Relaxed structures: P63/mmc YSF(0001) on Pnma Ca3AsN(110)

6 cells of YSF(0001) on 1 of Ca3AsN(110), with [10-10] along [001]; the film is strained by −3.8% and −3.9% in the plane and +1.9% along its normal. The learned potential PET-MAD placed the film on the substrate, for up to three pairs of terminations. DFT then relaxed up to 6 Å on each side of the interface, with the rest of the substrate held and the rest of the film rigid, and the same atoms of each slab alone.

The interface (18 As, 54 Ca, 36 F, 18 N, 36 S and 36 Y atoms), relaxed in r2SCAN+rVV10:
198
Lattice="6.6993 0 0 0 11.616 0 0 0 64" pbc="T T F"
Ca 6.288 2.009 6.727
Ca 2.179 4.772 6.688
As 3.215 2.034 6.771
Ca 1.976 11.051 6.897
N 0.11 0.193 7.912
N 3.345 5.866 8.045
Ca 5.165 6.952 8.661
Ca 4.697 0.66 9.096
Ca 3.795 3.954 9.239
As 0.128 4.133 9.183
As 3.205 9.725 9.349
Ca 1.471 1.48 9.355
Ca 0.169 9.959 9.429
Ca 1.928 6.864 9.474
N 6.632 7.852 10.47
N 3.402 2.002 10.634
Ca 4.771 8.713 11.674
Ca 6.439 5.832 11.792
Ca 5.226 2.654 11.921
As 0.012 0.045 11.951
Ca 3.112 0.061 11.955
Ca 1.874 3.228 11.997
As 3.343 5.928 12.002
Ca 1.475 8.758 12.193
N 0 3.938 13.299
N 3.35 9.746 13.299
Ca 5.224 10.733 14.406
As 3.356 1.948 14.596
Ca 4.825 4.647 14.601
Ca 3.583 7.788 14.643
Ca 0.234 2.014 14.691
Ca 1.475 5.155 14.732
As 0.006 7.854 14.737
Ca 1.874 10.685 14.927
N 0 0.056 16.034
N 3.35 5.864 16.034
Ca 4.825 1.043 17.14
As 6.693 3.874 17.331
Ca 5.224 6.574 17.336
Ca 3.116 3.94 17.425
Ca 6.466 9.715 17.377
Ca 1.874 7.081 17.466
As 3.343 9.781 17.471
Ca 1.475 0.996 17.662
N 3.35 1.983 18.768
N 0 7.791 18.768
Ca 5.224 2.97 19.875
Ca 3.583 0.025 20.112
As 3.356 5.801 20.066
Ca 4.825 8.501 20.07
As 0.006 0.092 20.206
Ca 0.234 5.867 20.16
Ca 1.475 9.008 20.201
Ca 1.874 2.922 20.397
N 0 3.909 21.503
N 3.35 9.717 21.503
Ca 4.825 4.897 22.61
Ca 6.466 1.952 22.846
As 6.693 7.727 22.8
Ca 5.224 10.427 22.805
As 3.343 2.018 22.941
Ca 3.116 7.794 22.894
Ca 1.874 10.934 22.936
Ca 1.475 4.849 23.131
N 0 0.028 24.238
N 3.35 5.836 24.238
Ca 5.224 6.823 25.344
Ca 4.817 0.737 25.518
Ca 3.45 3.894 25.51
As 3.385 9.636 25.465
Ca 1.486 1.203 25.613
As 0.048 4.021 25.667
Ca 0.173 9.766 25.727
Ca 1.896 6.895 25.894
N 3.315 1.949 26.901
N 0.015 7.825 27.202
As 6.631 0.198 28.014
Ca 5.059 2.979 27.987
Ca 4.517 8.497 28.07
As 3.445 5.63 28.203
Ca 1.717 2.94 28.278
Ca 0.055 5.818 28.347
Ca 3.316 0.023 28.423
Ca 1.171 9.197 28.951
N 3.361 9.665 29.608
N 6.538 3.772 29.829
Ca 5.992 1.502 30.503
As 3.196 2.049 30.756
Ca 4.601 4.892 30.826
F 0.003 8.686 30.925
F 6.659 6.178 31.266
Ca 4.567 9.787 31.443
Y 1.179 4.112 31.458
F 2.582 5.927 31.672
F 6.454 11.278 31.72
F 0.46 2.219 32.199
F 2.265 9.682 32.257
Y 1.299 7.649 32.39
Y 1.701 0.28 32.524
S 0.244 5.44 34.157
S 3.494 7.406 34.247
S 0.139 9.247 34.339
S 3.51 3.416 34.379
S 3.578 11.285 34.443
S 0.3 1.357 34.651
Y 5.777 3.455 35.766
Y 2.453 5.382 35.813
Y 5.75 7.287 35.842
Y 2.416 9.262 35.898
Y 5.771 11.155 36.048
Y 2.483 1.585 36.108
S 1.261 3.567 37.425
S 4.673 5.37 37.361
S 1.278 7.307 37.372
S 4.631 9.161 37.427
S 4.773 1.569 37.471
S 1.352 11.138 37.487
F 2.436 1.511 39.784
F 5.785 3.447 39.784
F 2.436 5.383 39.784
F 5.785 7.319 39.784
F 2.436 9.255 39.784
F 5.785 11.191 39.784
Y 4.67 1.51 40.182
Y 1.32 3.446 40.182
Y 4.67 5.382 40.182
Y 1.32 7.318 40.182
Y 4.67 9.254 40.182
Y 1.32 11.19 40.182
F 0.203 1.511 40.583
F 3.553 3.446 40.583
F 0.203 5.383 40.583
F 3.553 7.319 40.583
F 0.203 9.255 40.583
F 3.553 11.191 40.583
S 4.666 1.513 42.923
S 1.317 3.449 42.923
S 4.666 5.385 42.923
S 1.317 7.321 42.923
S 4.666 9.257 42.923
S 1.317 11.193 42.923
Y 2.433 1.511 44.437
Y 5.782 3.447 44.437
Y 2.433 5.383 44.437
Y 5.782 7.319 44.437
Y 2.433 9.255 44.437
Y 5.782 11.191 44.437
S 0.198 1.511 45.952
S 3.548 3.447 45.952
S 0.198 5.383 45.952
S 3.548 7.319 45.952
S 0.198 9.255 45.952
S 3.548 11.191 45.952
F 4.667 1.508 48.294
F 1.317 3.444 48.294
F 4.667 5.38 48.294
F 1.317 7.316 48.294
F 4.667 9.252 48.294
F 1.317 11.188 48.294
Y 0.202 1.508 48.694
Y 3.552 3.445 48.694
Y 0.202 5.38 48.694
Y 3.552 7.316 48.694
Y 0.202 9.252 48.694
Y 3.552 11.188 48.694
F 2.434 1.508 49.093
F 5.784 3.444 49.093
F 2.434 5.38 49.093
F 5.784 7.316 49.093
F 2.434 9.252 49.093
F 5.784 11.188 49.093
S 0.203 1.512 51.437
S 3.553 3.448 51.437
S 0.203 5.384 51.437
S 3.553 7.32 51.437
S 0.203 9.256 51.437
S 3.553 11.192 51.437
Y 5.769 3.447 52.926
Y 5.769 7.319 52.926
Y 5.769 11.191 52.926
Y 2.461 1.512 52.985
Y 2.461 5.383 52.985
Y 2.461 9.255 52.985
S 4.705 1.513 54.474
S 1.275 3.449 54.522
S 4.705 5.385 54.474
S 1.275 7.321 54.522
S 4.705 9.257 54.474
S 1.275 11.193 54.522
Y 0.144 1.516 56.421
Y 0.144 5.388 56.421
Y 0.144 9.26 56.421
F 6.154 3.452 57.151
F 6.154 7.324 57.151
F 6.154 11.196 57.151
F 1.899 1.521 57.334
F 1.899 5.393 57.334
F 1.899 9.265 57.334

The strained slab of P63/mmc YSF(0001) alone (36 F, 36 S and 36 Y atoms), relaxed in r2SCAN+rVV10:
108
Lattice="6.6993 0 0 0 11.616 0 0 0 40.32" pbc="T T F"
F 6.347 11.223 7.248
F 6.347 3.474 7.253
F 6.342 7.349 7.26
F 2.079 5.413 7.449
F 2.083 1.541 7.453
F 2.079 9.285 7.45
Y 1.392 3.477 8.168
Y 1.391 7.349 8.168
Y 1.39 11.221 8.168
S 0.261 1.542 10.052
S 3.474 3.479 10.149
S 0.262 5.413 10.052
S 3.473 7.35 10.149
S 0.262 9.287 10.052
S 3.474 11.221 10.149
Y 5.746 3.478 11.562
Y 5.745 7.35 11.56
Y 5.746 11.222 11.562
Y 2.438 1.542 11.724
Y 2.438 5.414 11.726
Y 2.438 9.286 11.726
S 4.716 1.542 13.14
S 4.716 5.415 13.14
S 4.716 9.285 13.14
S 1.24 3.478 13.174
S 1.239 7.35 13.174
S 1.24 11.223 13.174
F 2.418 1.54 15.515
F 5.767 3.476 15.515
F 2.418 5.412 15.515
F 5.767 7.348 15.515
F 2.418 9.284 15.515
F 5.767 11.22 15.515
Y 4.652 1.54 15.913
Y 1.302 3.476 15.913
Y 4.652 5.412 15.913
Y 1.302 7.348 15.913
Y 4.652 9.284 15.913
Y 1.302 11.22 15.913
F 0.185 1.54 16.314
F 3.535 3.476 16.314
F 0.185 5.412 16.314
F 3.535 7.348 16.314
F 0.185 9.284 16.314
F 3.535 11.22 16.314
S 4.648 1.542 18.654
S 1.299 3.478 18.654
S 4.648 5.414 18.654
S 1.299 7.35 18.654
S 4.648 9.286 18.654
S 1.299 11.222 18.654
Y 2.415 1.541 20.168
Y 5.764 3.477 20.168
Y 2.415 5.413 20.168
Y 5.764 7.349 20.168
Y 2.415 9.285 20.168
Y 5.764 11.221 20.168
S 0.18 1.54 21.682
S 3.53 3.476 21.682
S 0.18 5.412 21.682
S 3.53 7.348 21.682
S 0.18 9.284 21.682
S 3.53 11.22 21.682
F 4.649 1.538 24.024
F 1.299 3.474 24.024
F 4.649 5.41 24.024
F 1.299 7.346 24.024
F 4.649 9.282 24.024
F 1.299 11.218 24.024
Y 0.184 1.538 24.425
Y 3.534 3.474 24.425
Y 0.184 5.41 24.425
Y 3.534 7.346 24.425
Y 0.184 9.282 24.425
Y 3.534 11.218 24.425
F 2.416 1.538 24.824
F 5.766 3.474 24.824
F 2.416 5.41 24.824
F 5.766 7.346 24.824
F 2.416 9.282 24.824
F 5.766 11.218 24.824
S 0.185 1.542 27.168
S 3.535 3.478 27.168
S 0.185 5.413 27.168
S 3.535 7.349 27.168
S 0.185 9.286 27.168
S 3.535 11.222 27.168
Y 2.444 1.541 28.716
Y 5.752 3.477 28.657
Y 2.444 5.413 28.716
Y 5.752 7.349 28.657
Y 2.444 9.285 28.716
Y 5.752 11.221 28.657
S 4.687 1.543 30.205
S 4.687 5.415 30.205
S 4.687 9.287 30.205
S 1.257 3.479 30.253
S 1.257 7.351 30.253
S 1.257 11.223 30.253
Y 0.126 1.545 32.151
Y 0.126 5.417 32.151
Y 0.126 9.289 32.151
F 6.136 3.481 32.882
F 6.136 7.353 32.882
F 6.136 11.225 32.882
F 1.881 1.55 33.065
F 1.881 5.422 33.065
F 1.881 9.294 33.065

The interface (18 As, 54 Ca, 36 F, 18 N, 36 S and 36 Y atoms), relaxed in r2SCAN+rVV10:
198
Lattice="6.6993 0 0 0 11.616 0 0 0 64.8" pbc="T T F"
Ca 2.893 4.901 6.685
As 3.323 2.11 7.156
Ca 6.506 2.101 7.237
Ca 4.428 11.029 7.318
N 6.348 0.128 8.254
N 3.537 5.907 8.414
Ca 5.571 6.505 9.083
Ca 1.729 1.141 9.588
Ca 0.223 9.886 9.6
Ca 3.531 3.939 9.677
As 0.072 3.805 9.82
Ca 2.235 7.081 9.824
As 3.271 9.95 9.818
Ca 5.044 0.949 9.969
N 0.052 7.795 10.782
N 3.346 2.026 11.114
Ca 4.846 8.756 12.034
Ca 6.551 5.821 12.205
Ca 3.079 0.074 12.423
Ca 5.183 2.758 12.417
Ca 1.874 3.228 12.422
As 3.343 5.928 12.427
As 0.003 11.6 12.373
Ca 1.475 8.758 12.618
N 0 3.938 13.724
N 3.35 9.746 13.724
Ca 5.224 10.733 14.831
As 3.356 1.948 15.021
Ca 4.825 4.647 15.026
Ca 0.234 2.014 15.116
Ca 3.583 7.788 15.068
Ca 1.475 5.155 15.157
As 0.006 7.854 15.162
Ca 1.874 10.685 15.352
N 0 0.056 16.459
N 3.35 5.864 16.459
Ca 4.825 1.043 17.565
Ca 3.116 3.94 17.85
As 6.693 3.874 17.756
Ca 5.224 6.574 17.761
Ca 6.466 9.715 17.802
Ca 1.874 7.081 17.891
As 3.343 9.781 17.896
Ca 1.475 0.996 18.087
N 3.35 1.983 19.193
N 0 7.791 19.193
Ca 5.224 2.97 20.3
Ca 3.583 0.025 20.537
As 3.356 5.801 20.491
Ca 4.825 8.501 20.495
As 0.006 0.092 20.631
Ca 0.234 5.867 20.585
Ca 1.475 9.008 20.626
Ca 1.874 2.922 20.822
N 0 3.909 21.928
N 3.35 9.717 21.928
Ca 4.825 4.897 23.034
As 6.693 7.727 23.225
Ca 5.224 10.427 23.23
Ca 6.466 1.952 23.271
Ca 3.116 7.794 23.319
As 3.343 2.018 23.366
Ca 1.874 10.934 23.361
Ca 1.475 4.849 23.556
N 0 0.028 24.663
N 3.35 5.836 24.663
Ca 5.224 6.823 25.769
Ca 4.766 0.679 25.876
Ca 3.537 3.87 25.932
As 3.412 9.59 25.881
Ca 1.426 1.26 26.014
As 0.021 3.967 26.031
Ca 0.16 9.753 26.232
Ca 1.933 6.927 26.307
N 3.31 1.902 27.252
N 6.679 7.782 27.646
As 6.592 0.074 28.525
Ca 5.142 2.657 28.45
Ca 0.059 5.662 28.525
Ca 4.425 8.43 28.632
Ca 3.083 11.505 28.619
Ca 1.84 3.025 28.671
As 3.507 5.526 28.652
Ca 0.977 9.041 29.644
N 3.082 9.658 29.95
N 6.649 3.779 30.068
As 3.195 1.85 31
Ca 0.149 1.482 31.055
Y 4.884 4.645 31.058
Ca 4.126 10.517 31.639
F 5.981 8.982 31.737
Ca 1.429 4.328 31.901
F 0.123 6.147 31.956
F 4.306 6.653 32.024
F 5.63 0.448 32.62
F 6.102 3.295 32.687
F 3.54 4.253 32.789
Y 5.741 7.492 33.313
Y 4.417 2.115 33.512
S 3.54 7.595 35.112
S 6.664 9.428 35.126
S 3.364 11.595 35.071
S 6.68 5.705 35.222
S 6.688 1.847 35.3
S 3.369 3.66 35.449
Y 2.282 9.548 36.52
Y 2.27 5.715 36.667
Y 5.602 11.451 36.657
Y 2.204 1.755 36.87
Y 5.616 3.725 36.886
Y 5.63 7.626 36.939
S 1.255 7.66 38.23
S 4.41 9.597 38.234
S 1.116 11.34 38.22
S 4.504 1.712 38.298
S 1.183 3.804 38.295
S 4.441 5.683 38.303
F 2.259 1.79 40.622
F 5.609 3.726 40.622
F 2.259 5.662 40.622
F 5.609 7.598 40.622
F 2.259 9.534 40.622
F 5.609 11.47 40.622
Y 4.493 1.79 41.02
Y 1.143 3.726 41.02
Y 4.493 5.662 41.02
Y 1.143 7.598 41.02
Y 4.493 9.534 41.02
Y 1.143 11.47 41.02
F 0.026 1.79 41.421
F 3.376 3.726 41.421
F 0.026 5.662 41.421
F 3.376 7.598 41.421
F 0.026 9.534 41.421
F 3.376 11.47 41.421
S 4.489 1.793 43.761
S 1.14 3.729 43.761
S 4.489 5.665 43.761
S 1.14 7.601 43.761
S 4.489 9.537 43.761
S 1.14 11.473 43.761
Y 2.256 1.791 45.275
Y 5.605 3.727 45.275
Y 2.256 5.663 45.275
Y 5.605 7.599 45.275
Y 2.256 9.535 45.275
Y 5.605 11.471 45.275
S 0.021 1.791 46.789
S 3.371 3.727 46.789
S 0.021 5.663 46.789
S 3.371 7.599 46.789
S 0.021 9.535 46.789
S 3.371 11.471 46.789
F 4.49 1.788 49.131
F 1.14 3.724 49.131
F 4.49 5.66 49.131
F 1.14 7.596 49.131
F 4.49 9.532 49.131
F 1.14 11.468 49.131
Y 0.025 1.788 49.532
Y 3.375 3.724 49.532
Y 0.025 5.66 49.532
Y 3.375 7.596 49.532
Y 0.025 9.532 49.532
Y 3.375 11.468 49.532
F 2.257 1.788 49.931
F 5.607 3.724 49.931
F 2.257 5.66 49.931
F 5.607 7.596 49.931
F 2.257 9.532 49.931
F 5.607 11.468 49.931
S 0.026 1.792 52.275
S 3.376 3.728 52.275
S 0.026 5.664 52.275
S 3.376 7.6 52.275
S 0.026 9.536 52.275
S 3.376 11.472 52.275
Y 2.243 1.791 53.764
Y 5.634 3.727 53.822
Y 2.243 5.663 53.764
Y 5.634 7.599 53.822
Y 2.243 9.535 53.764
Y 5.634 11.471 53.822
S 1.179 3.729 55.312
S 1.179 7.601 55.312
S 1.179 11.473 55.312
S 4.448 1.793 55.36
S 4.448 5.665 55.36
S 4.448 9.537 55.36
Y 3.317 3.732 57.258
Y 3.317 7.604 57.258
Y 3.317 11.476 57.258
F 2.627 1.796 57.989
F 2.627 5.668 57.989
F 2.627 9.54 57.989
F 5.072 3.736 58.172
F 5.072 7.608 58.172
F 5.072 11.48 58.172
